Relaxed structures from a DFT study of Hf(MeCp)2Me(OMe) adsorbed on 4H-SiC(0001), with one OH on each top Si atom

They can include metastable forms and reference structures, such as a clean host or a free molecule. Learned potentials proposed many of the starting structures, and made any amorphous part.

A slab (C102H64HfO23Si88), relaxed in r2SCAN+rVV10 with the first 66 atoms held:
278
Lattice="14.0911 0 0 -4.026 12.7843 0 0 0 35" pbc="T T F"
H 0 0 5
H 3.02 0.581 5
H 6.039 1.162 5
H 9.059 1.743 5
H 12.078 2.324 5
H 1.007 2.905 5
H 4.026 3.486 5
H 7.046 4.067 5
H 10.065 4.649 5
H -1.006 5.23 5
H 2.013 5.811 5
H 5.033 6.392 5
H 8.052 6.973 5
H 11.072 7.554 5
H 0 8.135 5
H 3.02 8.716 5
H 6.039 9.297 5
H 9.059 9.879 5
H -2.013 10.46 5
H 1.007 11.041 5
H 4.026 11.622 5
H 7.046 12.203 5
C 0 0 6.098
C 3.019 0.581 6.098
C 6.039 1.162 6.098
C 9.059 1.743 6.098
C 12.078 2.324 6.098
C 1.006 2.906 6.098
C 4.026 3.487 6.098
C 7.045 4.068 6.098
C 10.065 4.649 6.098
C -1.006 5.23 6.098
C 2.013 5.811 6.098
C 5.032 6.392 6.098
C 8.052 6.973 6.098
C 11.072 7.554 6.098
C 0 8.136 6.098
C 3.019 8.717 6.098
C 6.039 9.298 6.098
C 9.059 9.879 6.098
C -2.013 10.46 6.098
C 1.006 11.041 6.098
C 4.026 11.622 6.098
C 7.045 12.203 6.098
Si 9.394 0 6.729
Si 12.414 0.581 6.729
Si 1.342 1.162 6.729
Si 4.362 1.743 6.729
Si 7.381 2.324 6.729
Si 10.4 2.906 6.729
Si -0.671 3.487 6.729
Si 2.349 4.068 6.729
Si 5.368 4.649 6.729
Si 8.387 5.23 6.729
Si 11.407 5.811 6.729
Si 0.336 6.392 6.729
Si 3.355 6.973 6.729
Si 6.375 7.554 6.729
Si 9.394 8.136 6.729
Si -1.677 8.717 6.729
Si 1.342 9.298 6.729
Si 4.362 9.879 6.729
Si 7.381 10.46 6.729
Si 10.4 11.041 6.729
Si -0.671 11.622 6.729
Si 2.349 12.203 6.729
C 9.395 -0.001 8.617
C 12.413 0.582 8.617
C 1.342 1.161 8.617
C 4.361 1.744 8.617
C 7.382 2.323 8.616
C 10.4 2.906 8.617
C -0.671 3.486 8.617
C 2.348 4.069 8.617
C 5.369 4.648 8.617
C 8.387 5.231 8.617
C 11.407 5.81 8.617
C 0.335 6.393 8.617
C 3.356 6.972 8.617
C 6.374 7.555 8.617
C 9.395 8.135 8.617
C -1.678 8.717 8.617
C 1.342 9.297 8.617
C 4.361 9.879 8.617
C 7.382 10.459 8.617
C 10.4 11.042 8.617
C -0.671 11.621 8.617
C 2.348 12.204 8.617
Si -0.001 0.001 9.245
Si 3.02 0.58 9.245
Si 6.038 1.163 9.245
Si 9.059 1.742 9.245
Si 12.077 2.325 9.245
Si 1.007 2.904 9.245
Si 4.025 3.488 9.246
Si 7.046 4.066 9.245
Si 10.064 4.65 9.245
Si -1.006 5.229 9.245
Si 2.012 5.812 9.246
Si 5.033 6.391 9.245
Si 8.051 6.974 9.245
Si 11.073 7.553 9.246
Si -0.001 8.136 9.246
Si 3.02 8.715 9.246
Si 6.038 9.299 9.245
Si 9.059 9.877 9.245
Si -2.014 10.461 9.246
Si 1.007 11.04 9.245
Si 4.024 11.623 9.246
Si 7.046 12.202 9.245
C 14.088 0.002 11.128
C 3.022 0.578 11.128
C 6.037 1.165 11.128
C 9.062 1.739 11.128
C 12.075 2.327 11.128
C 1.009 2.901 11.127
C 4.024 3.489 11.129
C 7.049 4.063 11.127
C 10.063 4.651 11.128
C -1.004 5.226 11.128
C 2.011 5.814 11.13
C 5.035 6.388 11.128
C 8.051 6.976 11.127
C 11.075 7.551 11.129
C -0.002 8.137 11.13
C 3.022 8.713 11.129
C 6.037 9.3 11.128
C 9.062 9.875 11.128
C -2.016 10.462 11.129
C 1.009 11.038 11.129
C 4.023 11.624 11.129
C 7.049 12.199 11.128
Si 7.712 0.585 11.763
Si 10.74 1.157 11.764
Si -0.34 1.746 11.764
Si 2.687 2.32 11.764
Si 5.7 2.909 11.764
Si 8.727 3.481 11.764
Si 11.738 4.071 11.764
Si 0.674 4.642 11.762
Si 3.686 5.234 11.765
Si 6.715 5.805 11.76
Si 9.726 6.396 11.763
Si -1.338 6.968 11.765
Si 1.674 7.558 11.767
Si 4.701 8.13 11.762
Si 7.713 8.72 11.762
Si 10.74 9.292 11.765
Si -0.34 9.882 11.763
Si 2.687 10.454 11.765
Si 5.699 11.045 11.763
Si 8.727 11.616 11.764
Si -2.353 12.207 11.764
Si 0.674 12.78 11.763
C 6.719 5.793 13.649
C 7.702 0.589 13.654
C 10.742 1.145 13.655
C -0.351 1.75 13.655
C 2.69 2.31 13.656
C 5.689 2.913 13.657
C 8.73 3.469 13.655
C 11.728 4.075 13.655
C 0.675 4.631 13.65
C 3.676 5.238 13.659
C 9.716 6.399 13.655
C -1.334 6.957 13.658
C 1.664 7.561 13.662
C 4.703 8.119 13.653
C 7.703 8.723 13.653
C 10.742 9.281 13.657
C -0.351 9.886 13.654
C 2.688 10.444 13.657
C 5.688 11.048 13.654
C 8.729 11.604 13.655
C -2.364 12.211 13.655
C 0.676 12.77 13.653
Si 14.069 0.005 14.265
Si 3.021 0.56 14.265
Si 6.018 1.167 14.264
Si 9.062 1.72 14.265
Si 12.056 2.329 14.265
Si 1.008 2.883 14.264
Si 4.005 3.492 14.268
Si 7.05 4.044 14.264
Si 10.044 4.653 14.264
Si -1.003 5.205 14.266
Si 1.988 5.813 14.264
Si 5.04 6.37 14.256
Si 8.032 6.978 14.26
Si 11.076 7.531 14.266
Si -0.02 8.142 14.267
Si 3.025 8.695 14.269
Si 6.018 9.302 14.259
Si 9.061 9.855 14.264
Si -2.035 10.466 14.265
Si 1.006 11.021 14.26
Si 4.003 11.628 14.263
Si 7.048 12.179 14.264
O 2.983 0.437 15.913
O 5.888 1.143 15.912
O 9.032 1.597 15.914
O 11.926 2.316 15.913
O 0.967 2.757 15.911
O 3.88 3.471 15.916
O 7.024 3.925 15.914
O 9.915 4.642 15.913
O -1.034 5.082 15.914
O 1.832 5.758 15.906
O 5.048 6.249 15.906
O 7.901 6.963 15.91
O 11.045 7.406 15.915
O -0.142 8.153 15.918
O 3.012 8.577 15.917
O 5.897 9.288 15.909
O 9.025 9.728 15.914
O -2.159 10.456 15.914
O 0.95 10.907 15.91
O 3.872 11.617 15.909
O 7.018 12.053 15.913
O 9.915 12.777 15.913
H 3.812 0.708 16.336
H 0.22 0.788 16.327
H 9.875 1.847 16.326
H 6.27 1.924 16.339
H 1.792 3.037 16.338
H 12.299 3.11 16.328
H 7.872 4.165 16.321
H 4.26 4.254 16.343
H -0.185 5.307 16.327
H 10.285 5.437 16.327
H 5.914 6.479 16.283
H -2.202 7.647 16.328
H 8.257 7.764 16.326
H 3.857 8.832 16.321
H 0.17 8.988 16.301
H 9.863 9.981 16.331
H 6.303 10.068 16.319
H -1.797 11.258 16.323
H 1.734 11.274 16.346
H 7.855 12.312 16.329
H 4.254 12.402 16.333
H 2.201 6.508 16.393
H 3.926 6.738 17.804
H 2.716 10.382 17.944
H 5.37 10.956 18.042
H 1.54 7.932 18.12
H 6.326 7.266 18.361
H 7.099 8.858 18.488
C 3.32 6.725 18.699
H 5.217 12.552 18.769
C 2.066 7.361 18.87
C 2.812 10.547 19.008
C 5.234 11.48 18.987
C 6.599 8.066 19.062
H 5.481 5.149 19.248
H 6.101 11.279 19.618
O 5.488 8.564 19.727
C 3.97 11.053 19.653
H 7.322 7.655 19.777
H 0.819 9.94 19.812
C 3.673 6.085 19.912
C 1.815 10.313 19.995
C 4.915 5.294 20.169
C 1.639 7.119 20.198
Hf 3.65 8.608 20.322
H 4.672 4.308 20.571
H 0.722 7.468 20.648
C 2.632 6.341 20.837
H 5.573 5.787 20.889
C 3.708 11.055 21.036
C 2.376 10.605 21.249
H 4.408 11.341 21.807
H 2.605 6 21.86
H 1.894 10.496 22.209
C 4.068 8.293 22.515
H 4.605 7.352 22.68
H 4.701 9.097 22.902
H 3.171 8.261 23.144
